Relaxed crystal structures

Ti3VGa4 (Pmma), relaxed in r2SCAN:
{"group": "Pmma", "cell": {"a": 3.916, "b": 3.967, "c": 15.585}, "sites": [["Ti", "2e", 0.25, 0, 0.0639], ["V", "2e", 0.25, 0, 0.3136], ["Ti", "2e", 0.25, 0, 0.807], ["Ti", "2e", 0.25, 0, 0.5656], ["Ga", "2f", 0.25, 0.5, 0.1904], ["Ga", "2f", 0.25, 0.5, 0.4373], ["Ga", "2f", 0.25, 0.5, 0.6865], ["Ga", "2f", 0.25, 0.5, 0.9362]]}
